Relaxed structures: I41/amd TaBO4(110) on Pm-3m SrTiO3(100)

3 cells of TaBO4(110) on 5 of SrTiO3(100), with [001] along [011]; the film is strained by +4.8% and +0.6% in the plane and −2.7% along its normal. The learned potential PET-MAD placed the film on the substrate, for up to three pairs of terminations. DFT then relaxed up to 6 Å on each side of the interface, with the rest of the substrate held and the rest of the film rigid, and the same atoms of each slab alone.

The interface (24 B, 171 O, 25 Sr, 24 Ta and 25 Ti atoms), relaxed in r2SCAN+rVV10:
269
Lattice="3.902 3.902 0 -11.7059 7.804 0 0 0 50.4" pbc="T T F"
O -1.954 1.948 7.194
O 1.948 1.948 7.194
O -5.856 5.85 7.194
O -1.954 5.85 7.194
O -5.856 9.752 7.194
Sr -3.898 3.904 7.403
Sr 0.004 3.904 7.403
Sr -11.702 7.806 7.403
Sr -7.8 7.806 7.403
Sr -3.898 7.806 7.403
O -0.001 1.949 9.14
Ti -1.95 1.952 9.095
Ti 1.952 1.952 9.095
O -1.952 3.9 9.139
O 1.95 3.9 9.139
O -7.805 5.851 9.14
Ti -5.852 5.854 9.095
O -3.903 5.851 9.14
Ti -1.95 5.854 9.095
O -0.001 5.851 9.14
O -9.756 7.802 9.139
O -5.854 7.802 9.139
O -1.952 7.802 9.139
O -7.805 9.753 9.14
Ti -5.852 9.756 9.095
Sr 0.002 0.001 11.148
O -1.952 1.949 11.106
O 1.95 1.949 11.106
Sr -3.9 3.903 11.148
Sr 0.002 3.903 11.148
O -5.854 5.851 11.106
O -1.952 5.851 11.106
Sr -7.802 7.805 11.148
Sr -3.9 7.805 11.148
O -5.854 9.753 11.106
Ti -1.951 1.951 13.041
O 0 1.951 13.041
Ti 1.951 1.951 13.041
O -5.853 3.902 13.041
O -1.951 3.902 13.041
O 1.951 3.902 13.041
O -7.804 5.853 13.041
Ti -5.853 5.853 13.041
O -3.902 5.853 13.041
Ti -1.951 5.853 13.041
O 0 5.853 13.041
O -9.755 7.804 13.041
O -5.853 7.804 13.041
O -7.804 9.755 13.041
Ti -5.853 9.755 13.041
Sr 0 0 14.992
O -1.951 1.951 14.992
O 1.951 1.951 14.992
Sr -3.902 3.902 14.992
Sr 0 3.902 14.992
O -5.853 5.853 14.992
O -1.951 5.853 14.992
Sr -7.804 7.804 14.992
Sr -3.902 7.804 14.992
O -5.853 9.755 14.992
Ti -1.951 1.951 16.943
O 0 1.951 16.943
Ti 1.951 1.951 16.943
O -5.853 3.902 16.943
O -1.951 3.902 16.943
O 1.951 3.902 16.943
O -7.804 5.853 16.943
Ti -5.853 5.853 16.943
O -3.902 5.853 16.943
Ti -1.951 5.853 16.943
O 0 5.853 16.943
O -9.755 7.804 16.943
O -5.853 7.804 16.943
O -7.804 9.755 16.943
Ti -5.853 9.755 16.943
Sr 0 0 18.894
O -1.951 1.951 18.894
O 1.951 1.951 18.894
Sr -3.902 3.902 18.894
Sr 0 3.902 18.894
O -5.853 5.853 18.894
O -1.951 5.853 18.894
Sr -7.804 7.804 18.894
Sr -3.902 7.804 18.894
O -5.853 9.755 18.894
Ti -1.949 1.952 20.82
O -5.863 3.931 20.837
O -1.933 3.881 20.839
O 1.946 3.885 20.839
O -3.886 5.845 20.804
Ti -5.861 5.856 20.815
O -0.005 5.869 20.764
O -9.749 7.803 20.828
O -5.845 7.816 20.83
O -7.804 9.755 20.824
O -0.023 1.938 20.901
O -7.773 5.861 20.897
Ti -1.943 5.853 20.854
Ti -9.739 9.753 20.883
Ti -5.88 9.767 20.88
Sr -3.908 3.907 22.646
Sr 0.066 3.912 22.71
O -1.893 5.867 22.748
Sr -3.97 7.795 22.69
O -2.178 1.871 22.802
O -5.643 5.947 22.832
Sr -11.656 7.811 22.824
Sr -7.846 7.806 22.781
O -9.728 9.693 22.816
O -5.874 9.794 22.8
O -1.971 3.969 24.273
O -1.984 7.75 24.296
O -7.788 9.734 24.435
O 0.057 2.02 24.476
O -7.902 5.864 24.477
Ti -1.699 2.151 24.631
Ti -6.149 5.64 24.645
O 2.03 4.007 24.791
Ti -1.883 5.839 24.781
O -5.865 7.691 24.835
Ti 2.082 2.182 24.871
Ti -5.963 9.496 24.865
O -9.794 7.894 25.429
O -0.288 5.715 25.635
O -3.357 5.974 25.799
O -2.153 2.735 26.446
O -5.497 5.131 26.426
O -9.01 9.775 26.709
O -6.458 9.819 26.698
O 0.181 3.382 26.788
O -3.917 8.377 26.76
B -1.087 3.153 27.384
B -6.559 4.717 27.382
Ta 0.658 5.174 27.403
Ta -4.403 6.592 27.396
Ta -9.69 7.857 27.394
B -7.734 9.799 27.398
O -1.221 4.558 28.064
O -2.533 7.249 28.1
O -7.866 8.492 28.11
O -7.596 11.101 28.118
O -6.328 5.906 28.238
O -1.328 1.983 28.261
O 1.23 1.39 28.718
O -3.947 2.68 28.666
O -3.709 5.207 28.686
O -8.886 6.497 28.711
O 1.499 3.905 28.808
O -5.252 7.888 28.799
B 1.378 2.636 29.519
B -3.822 3.942 29.486
Ta -1.874 5.897 29.484
Ta -7.073 7.203 29.546
B -5.129 9.153 29.51
Ta -0.577 0.682 29.556
O -2.573 4.056 30.25
O 0.144 2.508 30.322
O 2.654 2.722 30.273
O -5.062 3.818 30.263
O -7.79 5.377 30.313
O -6.404 9.067 30.272
O -1.911 1.456 30.91
O -0.519 5.121 30.852
O -5.734 6.425 30.902
O -3.221 6.663 30.861
O -10.925 7.728 30.883
O -8.43 7.961 30.884
Ta -1.224 3.292 31.652
Ta -6.427 4.593 31.652
B 0.729 5.244 31.652
B -4.474 6.544 31.652
B -9.677 7.845 31.652
Ta -7.727 9.796 31.652
O -3.046 2.594 32.431
O 0.597 3.996 32.437
O -4.606 5.297 32.437
O -9.808 6.598 32.437
O -4.347 7.796 32.431
O -9.55 9.097 32.431
O -0.443 1.943 33.007
O 3.197 3.347 33.001
O -2.006 4.648 33.001
O -7.208 5.949 33.001
O -1.744 7.146 33.007
O -6.946 8.446 33.007
B -0.573 0.692 33.787
Ta 1.38 2.644 33.787
Ta -3.823 3.945 33.787
B -1.873 5.895 33.787
B -7.076 7.196 33.787
Ta -5.123 9.148 33.787
O 0.674 0.824 34.568
O 2.085 4.458 34.572
O -3.118 5.758 34.572
O -0.626 6.027 34.568
O -8.321 7.059 34.572
O -5.829 7.328 34.568
O -2.466 3.155 35.134
O 0.025 3.427 35.138
O -5.178 4.727 35.138
O -3.767 8.358 35.134
O -8.97 9.659 35.134
O -6.479 9.93 35.138
B -1.222 3.293 35.92
B -6.425 4.593 35.92
Ta 0.727 5.243 35.92
Ta -4.476 6.544 35.92
Ta -9.678 7.845 35.92
B -7.726 9.796 35.92
O -1.354 2.045 36.704
O -1.096 4.545 36.699
O -6.298 5.846 36.699
O -2.655 7.248 36.704
O -7.857 8.549 36.704
O -7.599 11.048 36.699
O 1.246 1.396 37.269
O -3.957 2.697 37.269
O 1.508 3.894 37.274
O -3.695 5.195 37.274
O -8.897 6.495 37.274
O -5.257 7.9 37.269
Ta -0.571 0.693 38.054
B 1.378 2.643 38.054
B -3.824 3.944 38.054
Ta -1.872 5.896 38.054
Ta -7.074 7.197 38.054
B -5.125 9.146 38.054
O 0.133 2.516 38.834
O 2.626 2.767 38.83
O -5.069 3.817 38.834
O -2.576 4.067 38.83
O -7.779 5.368 38.83
O -6.37 9.019 38.834
O -1.928 1.465 39.401
O -0.513 5.118 39.396
O -5.716 6.419 39.396
O -3.228 6.667 39.401
O -10.919 7.72 39.396
O -8.431 7.968 39.401
Ta -1.225 3.294 40.193
Ta -6.427 4.595 40.193
B 0.729 5.243 40.156
B -4.474 6.544 40.156
B -9.676 7.845 40.156
Ta -7.728 9.798 40.193
O -3.084 2.606 40.94
O 0.633 3.982 40.943
O -4.569 5.282 40.943
O -9.772 6.583 40.943
O -4.385 7.808 40.94
O -9.588 9.109 40.94
O -0.603 1.995 41.608
O -1.849 4.599 41.596
O -7.052 5.899 41.596
O -1.903 7.198 41.608
O -7.106 8.498 41.608
O -8.353 11.102 41.596
Ta 1.379 2.642 42.208
Ta -3.824 3.943 42.208
Ta -5.125 9.146 42.208
B -0.573 0.693 42.486
B -1.874 5.896 42.486
B -7.077 7.196 42.486
O 0.644 1.143 43.202
O 2.115 4.134 43.205
O -3.087 5.435 43.205
O -0.657 6.346 43.202
O -8.29 6.735 43.205
O -5.86 7.647 43.202

The strained slab of I41/amd TaBO4(110) alone (24 B, 96 O and 24 Ta atoms), relaxed in r2SCAN+rVV10:
144
Lattice="3.902 3.902 0 -11.7059 7.804 0 0 0 30.24" pbc="T T F"
O -2.429 2.257 6.625
O -0.171 3.402 6.944
O -5.175 5.039 6.95
O -3.72 8.042 6.907
O -8.978 9.32 6.919
O -6.526 10.211 6.928
B -1.241 2.599 7.294
B -6.414 4.603 7.645
B -7.753 9.762 7.637
Ta 0.53 4.998 7.922
Ta -4.456 6.557 7.923
Ta -9.696 7.809 7.911
O -1.3 4.877 8.424
O -1.284 1.865 8.495
O -6.45 5.954 8.482
O -7.731 8.494 8.52
O -7.779 11.082 8.501
O -2.515 7.298 8.575
O -3.827 2.73 9.133
O 1.246 1.332 9.184
O 1.402 3.811 9.18
O -3.702 5.259 9.201
O -8.933 6.507 9.184
O -5.228 7.904 9.175
Ta -0.597 0.647 9.94
B -3.746 3.96 9.937
Ta -1.813 5.981 9.925
Ta -7.065 7.2 9.924
B 1.353 2.575 9.982
B -5.118 9.148 9.967
O 0.122 2.464 10.736
O 2.614 2.738 10.713
O -5.003 3.838 10.735
O -2.504 4.088 10.692
O -7.768 5.374 10.712
O -6.366 9.028 10.726
O -1.92 1.451 11.282
O -0.486 5.12 11.277
O -5.714 6.426 11.284
O -3.21 6.691 11.3
O -10.93 7.71 11.284
O -8.426 7.975 11.287
Ta -1.213 3.297 12.068
Ta -6.416 4.598 12.068
B 0.739 5.249 12.068
B -4.463 6.55 12.068
B -9.666 7.85 12.068
Ta -7.717 9.801 12.068
O -3.036 2.599 12.847
O -4.337 7.802 12.847
O -9.539 9.102 12.847
O 0.608 4.002 12.852
O -4.595 5.302 12.852
O -9.798 6.603 12.852
O -0.432 1.948 13.422
O 3.208 3.353 13.416
O -1.995 4.653 13.416
O -7.198 5.954 13.416
O -1.733 7.151 13.422
O -6.936 8.452 13.422
B -0.562 0.697 14.202
Ta 1.391 2.65 14.202
Ta -3.812 3.95 14.202
B -1.863 5.9 14.202
B -7.065 7.201 14.202
Ta -5.113 9.153 14.202
O 0.685 0.83 14.983
O 2.095 4.463 14.987
O -3.107 5.763 14.987
O -0.616 6.032 14.983
O -8.31 7.064 14.987
O -5.818 7.333 14.983
O -2.456 3.161 15.549
O -3.756 8.363 15.549
O -8.959 9.664 15.549
O 0.035 3.432 15.553
O -5.168 4.733 15.553
O -6.468 9.935 15.553
B -1.212 3.298 16.335
B -6.414 4.599 16.335
Ta 0.738 5.248 16.335
Ta -4.465 6.549 16.335
Ta -9.668 7.85 16.335
B -7.715 9.801 16.335
O -1.343 2.051 17.119
O -1.085 4.55 17.114
O -6.287 5.851 17.114
O -2.644 7.253 17.119
O -7.847 8.554 17.119
O -7.588 11.053 17.114
O 1.257 1.402 17.684
O -3.946 2.702 17.684
O 1.519 3.899 17.689
O -3.684 5.2 17.689
O -8.887 6.501 17.689
O -5.247 7.905 17.684
Ta -0.56 0.699 18.469
B 1.389 2.648 18.469
B -3.814 3.949 18.469
Ta -1.861 5.901 18.469
Ta -7.064 7.202 18.469
B -5.114 9.152 18.469
O 0.144 2.521 19.249
O 2.637 2.772 19.246
O -5.059 3.822 19.249
O -2.566 4.072 19.246
O -7.769 5.373 19.246
O -6.359 9.024 19.249
O -1.917 1.47 19.816
O -0.503 5.124 19.811
O -5.705 6.424 19.811
O -3.218 6.673 19.816
O -10.908 7.725 19.811
O -8.42 7.973 19.816
Ta -1.214 3.3 20.609
Ta -6.417 4.6 20.609
B 0.74 5.248 20.572
B -4.463 6.549 20.572
B -9.665 7.85 20.572
Ta -7.717 9.803 20.609
O -3.074 2.611 21.355
O 0.644 3.987 21.358
O -4.559 5.288 21.358
O -9.761 6.588 21.358
O -4.374 7.814 21.355
O -9.577 9.114 21.355
O -0.592 2 22.023
O -1.839 4.604 22.011
O -7.041 5.904 22.011
O -1.893 7.203 22.023
O -7.095 8.504 22.023
O -8.342 11.107 22.011
Ta 1.389 2.648 22.623
Ta -3.813 3.948 22.623
Ta -5.114 9.151 22.623
B -0.563 0.698 22.901
B -1.863 5.901 22.901
B -7.066 7.202 22.901
O 0.654 1.149 23.617
O 2.126 4.139 23.62
O -3.077 5.44 23.62
O -0.646 6.351 23.617
O -8.279 6.741 23.62
O -5.849 7.652 23.617

The interface (24 B, 171 O, 25 Sr, 24 Ta and 25 Ti atoms), relaxed in r2SCAN+rVV10:
269
Lattice="3.902 3.902 0 -11.7059 7.804 0 0 0 50.4" pbc="T T F"
O 0.046 1.98 6.895
O -5.815 3.937 6.888
O -1.913 3.937 6.888
O 1.989 3.937 6.888
O -7.758 5.881 6.895
O -3.856 5.881 6.895
O 0.046 5.881 6.895
O -9.717 7.839 6.888
O -5.815 7.839 6.888
O -7.758 9.783 6.895
Ti -2.012 1.905 6.982
Ti 1.89 1.905 6.982
Ti -5.914 5.806 6.982
Ti -2.012 5.806 6.982
Ti -5.914 9.708 6.982
Sr -3.937 3.886 8.723
Sr -0.035 3.886 8.723
Sr 3.867 3.886 8.723
Sr -7.839 7.787 8.723
Sr -3.937 7.788 8.723
O -1.932 1.957 8.823
O -5.834 5.859 8.823
O -1.932 5.859 8.823
O -9.736 9.761 8.823
O -5.834 9.761 8.823
Ti -1.994 1.948 10.791
Ti 1.908 1.948 10.791
O 0.022 1.952 10.773
O -5.825 3.902 10.774
O -1.923 3.902 10.774
O 1.979 3.903 10.774
Ti -5.896 5.85 10.791
Ti -1.994 5.85 10.791
O -7.782 5.854 10.773
O -3.88 5.854 10.773
O 0.022 5.854 10.773
O -9.727 7.804 10.774
O -5.825 7.805 10.774
O -7.782 9.756 10.773
Ti -5.896 9.752 10.791
Sr 0 0 12.712
O -1.951 1.951 12.712
O 1.951 1.951 12.712
Sr -3.902 3.902 12.712
Sr 0 3.902 12.712
O -5.853 5.853 12.712
O -1.951 5.853 12.712
Sr -7.804 7.804 12.712
Sr -3.902 7.804 12.712
O -5.853 9.755 12.712
Ti -1.951 1.951 14.663
O 0 1.951 14.663
Ti 1.951 1.951 14.663
O -5.853 3.902 14.663
O -1.951 3.902 14.663
O 1.951 3.902 14.663
O -7.804 5.853 14.663
Ti -5.853 5.853 14.663
O -3.902 5.853 14.663
Ti -1.951 5.853 14.663
O 0 5.853 14.663
O -9.755 7.804 14.663
O -5.853 7.804 14.663
O -7.804 9.755 14.663
Ti -5.853 9.755 14.663
Sr 0 0 16.614
O -1.951 1.951 16.614
O 1.951 1.951 16.614
Sr -3.902 3.902 16.614
Sr 0 3.902 16.614
O -5.853 5.853 16.614
O -1.951 5.853 16.614
Sr -7.804 7.804 16.614
Sr -3.902 7.804 16.614
O -5.853 9.755 16.614
Ti -1.951 1.951 18.565
O 0 1.951 18.565
Ti 1.951 1.951 18.565
O -5.853 3.902 18.565
O -1.951 3.902 18.565
O 1.951 3.902 18.565
O -7.804 5.853 18.565
Ti -5.853 5.853 18.565
O -3.902 5.853 18.565
Ti -1.951 5.853 18.565
O 0 5.853 18.565
O -9.755 7.804 18.565
O -5.853 7.804 18.565
O -7.804 9.755 18.565
Ti -5.853 9.755 18.565
O 1.878 2.023 20.526
Sr 0.001 3.894 20.489
Sr -3.95 3.965 20.502
O -1.865 5.744 20.549
O -5.82 5.806 20.46
Sr -7.811 7.792 20.462
Sr -3.878 7.796 20.473
O -5.86 9.789 20.456
Sr -7.745 11.637 20.512
O -1.986 1.978 20.586
O -5.83 7.789 22.265
Ti -1.966 1.918 22.391
O -5.78 3.897 22.431
O -7.789 5.833 22.389
O -3.855 5.842 22.446
O -9.775 7.77 22.428
O -7.816 9.707 22.389
Ti -5.834 5.879 22.45
Ti -5.864 9.709 22.456
O -0.05 1.952 22.617
Ti -9.747 9.7 22.6
O 1.994 3.935 22.748
O 0.04 5.707 22.71
Ti -1.913 5.882 22.675
O -2.031 3.762 22.914
Sr -7.799 7.702 24.223
Sr -3.916 7.887 24.229
O -5.845 6.012 24.293
O -5.849 9.572 24.298
O -9.641 9.565 24.418
Sr 0.009 3.663 24.493
Sr -4.053 4.195 24.462
O -2.032 6.124 24.475
Sr -7.684 11.474 24.455
O -0.782 1.536 25.935
O 1.001 4.344 26.619
O -6.478 4.749 26.673
O -4.029 5.659 26.681
O -9.085 7.128 26.667
O -7.648 10.139 26.695
O -1.389 3.84 26.826
Ta -1.752 1.951 27.406
B -5.232 5.251 27.445
B -6.429 10.548 27.447
B -0.12 4.126 27.486
Ta -3.24 7.164 27.75
Ta -8.411 8.62 27.732
O -0.005 2.744 28.326
O -5.207 4.029 28.303
O 0.04 5.348 28.322
O -5.22 6.604 28.264
O -10.34 7.904 28.291
O -6.433 9.223 28.269
O 2.749 4.584 28.892
O -7.668 7.235 28.941
O -3.977 8.582 28.949
O -2.664 3.394 29.005
O -2.453 5.903 28.956
O -9.187 9.907 28.951
Ta 0.632 1.445 29.685
B 2.629 3.387 29.727
B -7.771 5.956 29.737
Ta -0.543 6.61 29.699
Ta -5.818 7.911 29.727
B -2.546 4.602 29.752
O 1.383 3.252 30.486
O -3.816 4.565 30.518
O -1.296 4.782 30.509
O -6.531 6.091 30.483
O -5.114 9.74 30.484
O -7.827 11.294 30.485
O -0.666 2.173 31.072
O 0.737 5.841 31.093
O -4.479 7.149 31.064
O -1.974 7.399 31.061
O -9.669 8.437 31.058
O -7.166 8.69 31.059
B -1.916 2.064 31.846
Ta 0.034 4.014 31.846
Ta -5.169 5.315 31.846
B -3.216 7.266 31.846
B -8.419 8.567 31.846
Ta -6.47 10.518 31.846
O -1.789 3.316 32.625
O 1.855 4.718 32.63
O -3.348 6.019 32.63
O -8.551 7.32 32.63
O -3.09 8.519 32.625
O -8.292 9.819 32.625
O 0.815 2.665 33.2
O -4.388 3.966 33.2
O -0.748 5.37 33.194
O -5.951 6.671 33.194
O -11.153 7.971 33.194
O -5.689 9.168 33.2
B 0.685 1.414 33.98
Ta 2.638 3.366 33.98
Ta -2.565 4.667 33.98
Ta -7.768 5.968 33.98
B -0.616 6.617 33.98
B -5.818 7.918 33.98
O -0.56 1.278 34.765
O -3.271 2.847 34.761
O -1.86 6.48 34.765
O -7.063 7.781 34.765
O -4.571 8.05 34.761
O -9.774 9.35 34.761
O -1.209 3.878 35.327
O 1.282 4.149 35.331
O -6.411 5.178 35.327
O -3.92 5.449 35.331
O -9.123 6.75 35.331
O -7.712 10.381 35.327
Ta -1.917 2.063 36.113
B 0.035 4.015 36.113
B -5.167 5.315 36.113
Ta -3.218 7.266 36.113
Ta -8.421 8.567 36.113
B -6.468 10.518 36.113
O -0.096 2.767 36.897
O -5.299 4.068 36.897
O 0.162 5.267 36.892
O -5.041 6.568 36.892
O -10.243 7.868 36.892
O -6.6 9.271 36.897
O -2.699 3.419 37.462
O 2.766 4.616 37.467
O -2.437 5.917 37.467
O -7.64 7.218 37.467
O -4 8.622 37.462
O -9.202 9.922 37.462
Ta 0.687 1.415 38.247
B 2.636 3.365 38.248
B -2.567 4.666 38.248
B -7.769 5.967 38.248
Ta -0.614 6.618 38.247
Ta -5.817 7.919 38.247
O 1.391 3.238 39.027
O -3.812 4.539 39.027
O -1.319 4.789 39.024
O -6.521 6.09 39.024
O -5.112 9.741 39.027
O -7.822 11.293 39.024
O -0.67 2.187 39.594
O 0.744 5.84 39.59
O -4.458 7.141 39.59
O -1.971 7.39 39.594
O -9.661 8.442 39.59
O -7.173 8.69 39.594
B -1.915 2.063 40.35
B -3.216 7.266 40.35
B -8.418 8.567 40.35
Ta 0.033 4.017 40.387
Ta -5.17 5.317 40.387
Ta -6.47 10.52 40.387
O -1.827 3.328 41.133
O 1.891 4.704 41.136
O -3.312 6.005 41.136
O -8.514 7.305 41.136
O -3.127 8.53 41.133
O -8.33 9.831 41.133
O 0.655 2.717 41.801
O -4.548 4.018 41.801
O -0.592 5.321 41.79
O -5.794 6.621 41.79
O -10.997 7.922 41.79
O -5.848 9.22 41.801
Ta 2.636 3.364 42.401
Ta -2.566 4.665 42.401
Ta -7.769 5.966 42.401
B 0.684 1.415 42.679
B -0.616 6.618 42.679
B -5.819 7.918 42.679
O -0.529 0.954 43.399
O -3.301 3.166 43.395
O -1.83 6.157 43.399
O -7.032 7.457 43.399
O -4.602 8.369 43.395
O -9.805 9.669 43.395
